Relaxed structures from a DFT study of P on N's site at the threading mixed (a+c) dislocation in GaN (P63mc)

They can include metastable forms and reference structures, such as a clean host or a free molecule. Learned potentials proposed many of the starting structures, and made any amorphous part.

The defect in the dipole's cell (Ga336N335P, charge -1, net moment 1 μB), relaxed in r2SCAN:
672
Lattice="19.2073 -19.3712 2.4399 18.9034 19.3712 -3.2153 0 0 10.3674" pbc="T T T"
N 21.724 9.217 -1.774
N 16.983 11.988 -1.823
N 23.355 11.997 -1.789
N 20.194 11.983 -1.738
N 15.512 14.835 -1.731
N 18.763 14.766 -1.62
N 21.948 14.763 -1.619
Ga 28.047 7.452 -1.531
Ga 13.696 10.159 -1.498
Ga 15.308 7.286 -1.359
Ga 26.46 10.166 -1.382
N 20.646 17.538 -1.413
N 17.464 17.571 -1.415
Ga 26.617 4.725 -1.162
Ga 24.917 7.43 -1.219
Ga 16.913 10.114 -1.242
Ga 23.311 10.161 -1.18
Ga 15.367 12.943 -1.241
Ga 24.953 12.918 -1.184
Ga 18.557 7.348 -1.133
Ga 21.763 7.391 -1.092
Ga 20.13 10.133 -1.135
Ga 18.598 12.897 -1.093
Ga 21.794 12.909 -1.075
Ga 23.504 4.655 -0.965
Ga 17.179 15.695 -0.955
Ga 20.332 4.614 -0.926
Ga 20.385 15.673 -0.914
Ga 28.587 2.092 -0.848
Ga 22.285 1.871 -0.667
Ga 25.437 1.93 -0.748
Ga 19.091 18.449 -0.695
Ga 35.344 0.963 -0.63
Ga 32.208 1.244 -0.648
Ga 19.129 1.825 -0.644
Ga 27.31 -0.779 -0.441
N 32.571 4.781 -0.403
N 7.089 4.647 -0.274
Ga 12.849 0.539 -0.132
Ga 34.17 3.775 -0.137
N 10.363 4.578 -0.101
N 8.872 7.407 -0.051
Ga 9.886 0.844 0.033
Ga 6.741 0.916 0.044
Ga 29.403 -3.521 0.098
Ga 3.579 0.922 0.059
N 10.542 10.229 0.134
N 31.331 -4.377 0.205
N 29.556 4.81 0.23
N 12.129 7.32 0.246
Ga 16.784 -3.799 0.299
Ga 5.453 3.701 0.267
Ga 8.662 3.669 0.338
N 13.737 4.399 0.424
N 27.985 7.479 0.409
Ga 7.22 6.479 0.459
N 13.749 10.155 0.468
Ga 11.934 3.577 0.567
N 15.341 7.268 0.611
N 26.415 10.189 0.562
N 12.206 -4.771 0.716
Ga 31.189 4.077 0.679
Ga 10.435 6.419 0.656
N 24.893 7.427 0.726
N 16.937 10.114 0.722
N 15.415 12.962 0.724
Ga 15.399 -6.589 0.818
Ga 31.302 -6.256 0.824
N 26.586 4.707 0.778
N 18.573 7.327 0.829
N 20.13 10.134 0.821
N 23.289 10.171 0.769
N 24.91 12.95 0.764
N 10.651 -7.435 0.872
N 17.124 4.499 0.922
Ga 29.612 6.61 0.857
N 21.762 7.38 0.861
Ga 12.097 9.209 0.904
N 18.603 12.915 0.865
N 21.772 12.931 0.878
N 33.474 -1.663 1.012
N 20.354 4.583 1.032
N 23.508 4.637 0.984
Ga 13.682 6.288 1.041
Ga 28.027 9.278 1.044
N 17.197 15.731 0.997
N 20.365 15.709 1.039
N 28.628 2.033 1.1
N 7.562 -7.384 1.229
Ga 13.847 -4.059 1.175
N 25.451 1.911 1.207
Ga 15.299 9.159 1.223
Ga 13.741 12.032 1.156
Ga 12.283 -6.583 1.323
N 9.235 -4.665 1.262
Ga 33.11 -3.551 1.313
N 30.277 -0.487 1.35
N 35.363 1.021 1.329
N 32.238 1.346 1.291
N 15.998 1.642 1.339
N 19.151 1.782 1.314
N 22.306 1.844 1.289
Ga 26.505 6.544 1.288
Ga 24.888 9.255 1.331
N 19.063 18.495 1.259
Ga 28.191 3.857 1.361
Ga 16.962 6.392 1.411
Ga 18.527 9.194 1.422
Ga 16.967 11.974 1.399
Ga 23.358 11.994 1.445
Ga 10.701 -9.239 1.484
N 6.176 -4.605 1.499
N 27.259 -0.762 1.494
Ga 20.195 6.45 1.544
Ga 23.372 6.489 1.502
Ga 21.729 9.227 1.457
Ga 20.182 11.975 1.49
Ga 15.522 14.8 1.49
N 11.203 -1.984 1.557
N 21.047 -0.958 1.625
N 24.185 -0.905 1.568
Ga 15.584 3.517 1.572
Ga 25.122 3.758 1.642
Ga 18.749 14.746 1.599
Ga 21.933 14.749 1.609
N 8.066 -1.847 1.684
N 14.754 -1.366 1.691
N 17.883 -1.054 1.702
Ga 18.801 3.653 1.73
Ga 21.988 3.705 1.743
Ga 9.174 -6.503 1.773
Ga 10.837 -3.822 1.843
N 4.909 -1.829 1.768
Ga 35.135 -0.866 1.76
N 12.828 0.57 1.798
N 34.147 3.866 1.797
Ga 17.447 17.533 1.809
Ga 20.621 17.515 1.814
N 22.968 -3.705 1.894
N 26.092 -3.649 1.876
N 29.129 -3.393 1.939
Ga 32.088 -0.59 1.858
Ga 27.106 1.093 1.916
N 19.843 -3.748 1.99
N 3.604 0.945 2.014
N 6.764 0.943 1.999
N 9.899 0.884 1.984
Ga 20.786 0.915 2.047
Ga 23.941 0.966 1.993
Ga 30.348 1.479 1.963
N 23.077 -14.723 2.125
N 24.804 -6.46 2.138
Ga 7.779 -3.706 2.134
Ga 17.655 0.834 2.086
Ga 33.851 2.008 2.107
N 19.906 -14.723 2.188
N 23.269 -9.229 2.246
N 21.613 -6.491 2.162
N 16.758 -3.882 2.235
Ga 28.921 -1.549 2.171
Ga 14.65 0.579 2.239
N 5.478 3.723 2.225
N 21.634 -11.983 2.263
N 24.834 -11.968 2.251
N 20.093 -9.251 2.343
N 26.491 -9.198 2.316
N 28.053 -6.403 2.283
Ga 4.649 -3.688 2.263
Ga 22.678 -1.834 2.334
Ga 25.822 -1.767 2.286
N 8.69 3.701 2.3
N 16.788 -14.661 2.373
N 18.478 -11.972 2.421
N 18.469 -6.541 2.352
Ga 19.531 -1.882 2.411
Ga 12.876 -1.398 2.397
Ga 9.71 -1.001 2.384
N 7.241 6.494 2.419
Ga 19.618 -18.453 2.533
Ga 16.38 -2.036 2.516
Ga 3.358 -0.921 2.5
Ga 6.53 -0.927 2.456
N 11.962 3.596 2.523
N 31.068 3.785 2.494
N 16.939 -9.26 2.604
Ga 24.589 -4.581 2.611
Ga 27.758 -4.489 2.611
N 10.468 6.429 2.622
Ga 21.483 -15.684 2.725
N 15.34 -11.939 2.736
Ga 21.455 -4.624 2.655
Ga 11.563 1.702 2.715
Ga 2.051 1.846 2.738
Ga 8.389 1.822 2.729
Ga 5.219 1.854 2.716
Ga 18.341 -15.682 2.832
Ga 23.233 -7.373 2.818
N 15.341 -6.561 2.757
N 31.414 -6.277 2.812
Ga 18.372 -4.687 2.836
Ga 32.678 4.686 2.845
N 29.549 6.553 2.794
Ga 20.067 -12.922 2.934
Ga 23.229 -12.906 2.85
Ga 21.699 -10.155 2.925
Ga 24.88 -10.121 2.905
Ga 20.085 -7.414 2.93
Ga 26.448 -7.319 2.88
Ga 7.106 4.621 2.946
N 12.131 9.181 2.877
Ga 28.1 -10.093 3.047
N 13.793 -9.24 2.996
N 13.727 -3.778 2.992
N 13.743 6.286 3.019
N 27.978 9.251 2.985
Ga 18.554 -10.168 3.104
Ga 10.364 4.534 3.11
N 13.835 11.925 3.12
Ga 16.942 -12.892 3.165
N 12.211 -11.892 3.179
Ga 16.968 -7.444 3.219
Ga 29.725 -7.226 3.176
N 26.451 6.502 3.231
Ga 8.859 7.392 3.164
N 15.358 9.118 3.193
N 12.22 -6.526 3.262
Ga 15.314 -4.724 3.315
N 33.219 -3.509 3.265
N 28.094 3.766 3.299
N 24.863 9.238 3.277
Ga 10.508 10.212 3.335
Ga 15.417 -10.148 3.432
N 10.645 -9.204 3.425
N 16.999 6.36 3.377
N 18.554 9.18 3.382
N 21.729 9.214 3.409
N 17.017 11.966 3.362
N 20.208 11.976 3.446
N 23.361 11.995 3.394
N 15.54 3.515 3.517
Ga 29.7 4.756 3.475
N 20.191 6.423 3.5
N 23.342 6.456 3.452
Ga 12.085 7.292 3.454
N 15.698 14.815 3.452
Ga 13.835 -12.808 3.575
N 25.06 3.704 3.589
N 18.824 14.758 3.558
N 21.97 14.761 3.562
Ga 13.844 -7.447 3.657
N 9.115 -6.46 3.715
N 35.123 -0.816 3.715
N 18.768 3.616 3.689
N 21.942 3.661 3.697
Ga 13.769 4.414 3.658
Ga 28.048 7.455 3.653
Ga 13.734 10.087 3.689
Ga 31.594 -4.486 3.79
N 10.742 -3.738 3.778
N 32.085 -0.57 3.797
Ga 15.321 7.261 3.826
Ga 26.461 10.166 3.801
N 20.658 17.539 3.771
N 17.489 17.571 3.77
Ga 12.273 -10.108 3.853
N 27.052 1.031 3.877
N 30.295 1.394 3.902
Ga 16.925 10.099 3.941
Ga 15.402 12.929 3.921
Ga 12.355 -4.727 3.962
N 17.609 0.789 4.035
N 20.735 0.864 4
N 23.883 0.913 3.95
Ga 26.617 4.728 4.021
Ga 24.918 7.431 3.965
Ga 20.136 10.128 4.048
Ga 23.314 10.16 4.003
Ga 24.957 12.918 3.999
Ga 10.717 -7.416 4.117
N 7.715 -3.656 4.079
N 28.889 -1.589 4.115
N 33.855 2.091 4.056
Ga 17.09 4.545 4.138
Ga 18.562 7.341 4.051
Ga 21.765 7.389 4.092
Ga 18.616 12.893 4.087
Ga 21.802 12.908 4.107
N 4.604 -3.648 4.213
N 25.781 -1.823 4.245
Ga 33.47 -1.739 4.242
N 14.612 0.549 4.172
Ga 23.503 4.658 4.219
Ga 17.264 15.689 4.234
N 22.628 -1.886 4.288
N 12.823 -1.326 4.333
N 9.653 -0.949 4.343
Ga 28.585 2.108 4.334
Ga 20.334 4.612 4.258
Ga 20.416 15.672 4.27
N 19.481 -1.938 4.366
N 6.476 -0.88 4.411
Ga 25.43 1.941 4.439
N 19.64 -18.422 4.489
Ga 7.589 -7.384 4.471
Ga 9.265 -4.69 4.506
N 16.378 -2.116 4.466
N 3.315 -0.878 4.454
Ga 32.212 1.264 4.54
Ga 19.13 1.824 4.54
Ga 22.284 1.873 4.517
Ga 19.104 18.453 4.488
N 21.408 -4.668 4.606
N 24.58 -4.618 4.57
N 27.784 -4.532 4.582
Ga 30.294 -0.467 4.613
Ga 35.345 0.968 4.553
Ga 15.98 1.716 4.563
N 21.501 -15.661 4.678
Ga 6.171 -4.621 4.734
Ga 29.389 -3.422 4.699
Ga 27.283 -0.746 4.745
N 11.502 1.785 4.672
N 2.009 1.889 4.691
N 5.179 1.894 4.671
N 8.352 1.869 4.686
N 18.349 -15.646 4.782
N 23.239 -12.89 4.804
N 23.213 -7.39 4.772
N 26.46 -7.331 4.843
N 18.295 -4.745 4.78
Ga 11.152 -2.072 4.791
Ga 24.18 -0.875 4.8
N 32.575 4.785 4.783
N 20.06 -12.905 4.883
N 21.684 -10.154 4.876
N 24.887 -10.118 4.862
N 20.039 -7.434 4.877
Ga 8.036 -1.881 4.911
Ga 14.729 -1.283 4.929
Ga 17.868 -0.993 4.925
Ga 21.033 -0.921 4.854
N 7.088 4.643 4.908
N 18.519 -10.166 5.049
N 28.124 -10.102 5.013
Ga 4.882 -1.851 4.996
Ga 34.172 3.778 5.049
N 16.915 -12.865 5.106
Ga 22.97 -3.673 5.126
Ga 26.151 -3.615 5.115
Ga 12.849 0.538 5.052
N 10.364 4.574 5.082
N 8.87 7.395 5.131
Ga 18.097 -17.512 5.244
N 16.899 -7.474 5.161
N 29.772 -7.259 5.159
Ga 19.84 -3.709 5.225
Ga 9.887 0.843 5.217
Ga 3.579 0.922 5.242
Ga 6.741 0.915 5.228
N 15.196 -4.815 5.251
N 10.538 10.196 5.309
Ga 19.957 -14.759 5.422
Ga 23.111 -14.75 5.353
N 15.363 -10.161 5.373
Ga 21.618 -6.463 5.393
Ga 24.801 -6.427 5.358
N 29.554 4.812 5.414
N 12.131 7.309 5.43
N 13.771 -12.839 5.514
Ga 21.664 -11.992 5.495
Ga 24.845 -11.972 5.476
Ga 23.279 -9.214 5.475
Ga 26.484 -9.178 5.535
Ga 28.054 -6.332 5.506
Ga 16.784 -3.799 5.483
Ga 5.452 3.699 5.45
Ga 8.661 3.667 5.521
Ga 16.861 -14.713 5.613
Ga 20.122 -9.241 5.58
N 13.769 -7.48 5.597
Ga 18.493 -6.512 5.593
N 32.094 -4.736 5.574
N 13.74 4.393 5.61
Ga 7.217 6.473 5.642
N 27.985 7.479 5.593
Ga 18.53 -11.991 5.66
N 13.761 10.121 5.664
N 26.415 10.189 5.745
N 12.211 -10.133 5.792
Ga 16.989 -9.27 5.845
Ga 11.934 3.574 5.751
Ga 10.434 6.413 5.84
N 15.347 7.256 5.798
N 12.207 -4.77 5.9
Ga 31.188 4.082 5.858
N 24.893 7.427 5.91
N 16.941 10.104 5.907
N 15.416 12.942 5.897
N 24.91 12.951 5.948
Ga 15.407 -11.975 5.977
Ga 15.4 -6.588 6.002
N 26.585 4.706 5.962
Ga 29.612 6.611 6.041
N 18.576 7.323 6.013
N 21.764 7.378 6.046
N 20.132 10.132 6.005
N 23.29 10.171 5.953
N 18.606 12.912 6.048
N 10.652 -7.434 6.056
Ga 31.438 -6.418 6.074
N 17.128 4.494 6.108
Ga 12.095 9.196 6.088
N 21.773 12.931 6.061
Ga 13.851 -9.271 6.24
N 33.503 -1.689 6.207
N 20.357 4.581 6.217
N 23.512 4.633 6.17
Ga 13.683 6.283 6.225
Ga 28.027 9.278 6.228
N 17.212 15.724 6.196
N 20.37 15.708 6.226
N 28.632 2.036 6.283
Ga 13.753 11.993 6.346
Ga 12.28 -11.932 6.422
N 7.565 -7.384 6.413
N 9.238 -4.664 6.446
Ga 13.848 -4.058 6.358
N 25.463 1.897 6.395
Ga 15.305 9.145 6.413
N 19.066 18.495 6.443
Ga 12.284 -6.583 6.506
Ga 33.315 -3.61 6.529
N 30.282 -0.429 6.533
N 35.375 1.021 6.512
N 32.26 1.345 6.478
N 16 1.641 6.524
N 19.154 1.78 6.499
N 22.312 1.839 6.474
Ga 28.188 3.855 6.547
Ga 26.505 6.543 6.472
Ga 24.889 9.254 6.515
Ga 16.965 6.387 6.597
Ga 18.53 9.191 6.606
Ga 21.73 9.226 6.64
Ga 16.969 11.967 6.576
Ga 23.358 11.994 6.629
Ga 10.701 -9.238 6.668
N 6.184 -4.605 6.681
N 11.205 -1.984 6.741
N 27.311 -0.805 6.692
Ga 20.197 6.448 6.728
Ga 23.374 6.486 6.686
Ga 20.183 11.973 6.673
Ga 15.551 14.776 6.671
N 21.056 -0.961 6.81
N 24.207 -0.916 6.755
Ga 15.582 3.516 6.754
Ga 25.127 3.75 6.828
Ga 18.76 14.74 6.789
Ga 21.936 14.747 6.795
N 8.069 -1.846 6.868
N 14.756 -1.366 6.875
N 17.887 -1.055 6.886
Ga 35.153 -0.868 6.94
Ga 18.803 3.651 6.914
Ga 21.991 3.702 6.927
Ga 9.176 -6.502 6.956
Ga 10.839 -3.822 7.027
N 4.915 -1.828 6.951
Ga 32.098 -0.602 7.025
N 12.829 0.571 6.982
N 34.15 3.865 6.984
Ga 17.452 17.533 6.994
Ga 20.623 17.515 6.998
N 22.991 -3.708 7.081
N 26.174 -3.676 7.08
P 29.778 -3.68 7.068
Ga 27.129 1.075 7.101
N 18.057 -17.459 7.197
N 19.851 -3.748 7.175
N 3.608 0.946 7.197
N 6.767 0.944 7.182
N 9.901 0.885 7.168
Ga 20.791 0.913 7.231
Ga 23.95 0.958 7.179
Ga 30.369 1.504 7.155
N 23.076 -14.726 7.307
N 21.613 -6.49 7.345
N 24.802 -6.469 7.316
Ga 7.784 -3.705 7.318
Ga 17.657 0.833 7.27
Ga 33.864 2.005 7.294
N 19.906 -14.723 7.371
N 21.633 -11.984 7.446
N 24.83 -11.976 7.433
N 23.267 -9.231 7.43
N 16.761 -3.882 7.419
Ga 4.661 -3.688 7.447
Ga 28.994 -1.555 7.387
Ga 14.651 0.579 7.423
N 5.478 3.723 7.409
N 20.093 -9.25 7.527
N 26.483 -9.222 7.496
N 18.469 -6.54 7.536
N 28.033 -6.462 7.476
Ga 22.691 -1.836 7.519
Ga 25.85 -1.787 7.477
N 8.692 3.703 7.484
N 16.789 -14.659 7.556
N 18.479 -11.971 7.604
Ga 19.537 -1.882 7.595
Ga 12.878 -1.397 7.581
Ga 9.712 -1 7.568
Ga 6.533 -0.926 7.64
N 7.24 6.493 7.603
Ga 19.618 -18.453 7.716
Ga 16.383 -2.036 7.7
Ga 3.365 -0.92 7.683
N 11.963 3.599 7.707
N 31.064 3.769 7.673
N 16.94 -9.259 7.787
Ga 21.467 -4.624 7.839
Ga 24.622 -4.588 7.789
N 10.469 6.434 7.807
Ga 21.482 -15.685 7.908
N 15.341 -11.937 7.92
N 15.341 -6.561 7.94
Ga 27.822 -4.554 7.897
Ga 11.565 1.704 7.899
Ga 2.055 1.848 7.922
Ga 8.391 1.823 7.913
Ga 5.222 1.855 7.9
Ga 18.342 -15.681 8.016
Ga 23.226 -12.91 8.033
Ga 23.23 -7.374 8.001
N 31.42 -6.409 8.031
Ga 18.377 -4.686 8.019
Ga 32.676 4.677 8.028
N 29.549 6.548 7.978
Ga 20.066 -12.922 8.118
Ga 21.697 -10.156 8.109
Ga 24.873 -10.133 8.088
Ga 20.085 -7.413 8.113
Ga 26.427 -7.352 8.057
Ga 7.107 4.621 8.131
N 12.123 9.199 8.062
Ga 28.093 -10.11 8.229
N 13.793 -9.239 8.18
N 13.728 -3.777 8.176
N 13.74 6.296 8.203
N 27.977 9.249 8.168
Ga 16.942 -12.89 8.349
Ga 18.554 -10.167 8.288
Ga 10.365 4.537 8.295
Ga 8.858 7.391 8.349
N 13.744 12.058 8.314
N 12.211 -11.891 8.363
Ga 16.968 -7.443 8.402
Ga 29.698 -7.282 8.364
N 12.22 -6.525 8.446
N 26.45 6.499 8.415
N 15.327 9.161 8.382
Ga 15.316 -4.723 8.498
N 33.265 -3.55 8.483
N 28.093 3.757 8.487
N 24.861 9.238 8.461
Ga 10.498 10.214 8.527
Ga 15.418 -10.147 8.616
N 10.645 -9.203 8.609
Ga 31.561 -4.506 8.647
N 16.988 6.374 8.562
N 23.341 6.456 8.636
Ga 12.086 7.304 8.639
N 18.543 9.19 8.566
N 15.538 3.52 8.699
Ga 29.698 4.749 8.66
N 20.187 6.426 8.684
Ga 13.836 -12.805 8.759
Ga 13.844 -7.446 8.841
N 25.061 3.698 8.773
Ga 13.768 4.421 8.841
N 9.115 -6.46 8.899
N 35.127 -0.821 8.895
N 18.765 3.62 8.873
N 21.941 3.661 8.88
Ga 12.273 -10.107 9.036
N 10.742 -3.737 8.962
N 32.089 -0.591 8.964
Ga 12.356 -4.727 9.146
N 23.885 0.907 9.134
N 27.062 1.007 9.057
N 30.294 1.368 9.094
N 17.609 0.79 9.219
N 20.735 0.864 9.184
N 33.851 2.083 9.243
Ga 10.717 -7.416 9.301
N 7.716 -3.655 9.264
Ga 17.084 4.552 9.32
N 4.606 -3.647 9.398
N 25.788 -1.838 9.426
N 28.926 -1.709 9.364
Ga 33.479 -1.75 9.416
N 14.613 0.55 9.356
N 19.482 -1.939 9.549
N 22.632 -1.889 9.472
N 12.823 -1.325 9.517
N 9.653 -0.948 9.527
N 16.378 -2.116 9.65
N 3.316 -0.878 9.638
N 6.476 -0.879 9.595
N 19.648 -18.419 9.672
Ga 7.589 -7.384 9.654
Ga 9.265 -4.69 9.69
N 24.588 -4.627 9.744
Ga 15.979 1.718 9.746
N 21.41 -4.669 9.789
Ga 30.301 -0.512 9.793
N 21.502 -15.66 9.862
Ga 6.172 -4.621 9.919
N 27.837 -4.571 9.851
N 11.502 1.786 9.856
N 2.009 1.889 9.876
N 5.179 1.896 9.855
N 8.352 1.871 9.87
N 18.35 -15.646 9.966
N 23.236 -12.892 9.988
N 24.879 -10.126 10.046
N 23.205 -7.392 9.956
N 26.43 -7.355 10.023
N 18.296 -4.745 9.963
Ga 11.152 -2.072 9.975
Ga 21.035 -0.922 10.037
Ga 24.187 -0.881 9.983
N 20.059 -12.905 10.067
N 21.681 -10.155 10.06
N 20.036 -7.435 10.061
Ga 8.036 -1.88 10.095
Ga 14.729 -1.283 10.113
Ga 17.869 -0.993 10.108
N 18.518 -10.166 10.233
N 28.116 -10.106 10.198
Ga 4.883 -1.85 10.18
N 16.915 -12.865 10.29
N 16.897 -7.475 10.345
N 29.724 -7.279 10.339
Ga 22.976 -3.676 10.307
Ga 26.154 -3.623 10.3
Ga 18.103 -17.512 10.427
N 15.195 -4.815 10.435
Ga 19.841 -3.709 10.408
Ga 23.111 -14.751 10.537
Ga 24.79 -6.43 10.545
Ga 19.958 -14.759 10.606
N 15.361 -10.163 10.557
Ga 21.615 -6.463 10.577
N 13.768 -12.845 10.699
Ga 21.663 -11.993 10.679
Ga 24.842 -11.976 10.661
Ga 23.275 -9.216 10.659
Ga 26.474 -9.191 10.722
Ga 28.014 -6.387 10.689
Ga 16.863 -14.712 10.798
Ga 18.53 -11.991 10.844
Ga 20.12 -9.242 10.764
N 13.768 -7.481 10.78
Ga 18.491 -6.512 10.777
N 12.209 -10.136 10.976
Ga 16.987 -9.271 11.029
Ga 15.405 -11.978 11.161
Ga 13.85 -9.272 11.424
Ga 12.279 -11.934 11.606
N 18.056 -17.46 12.382
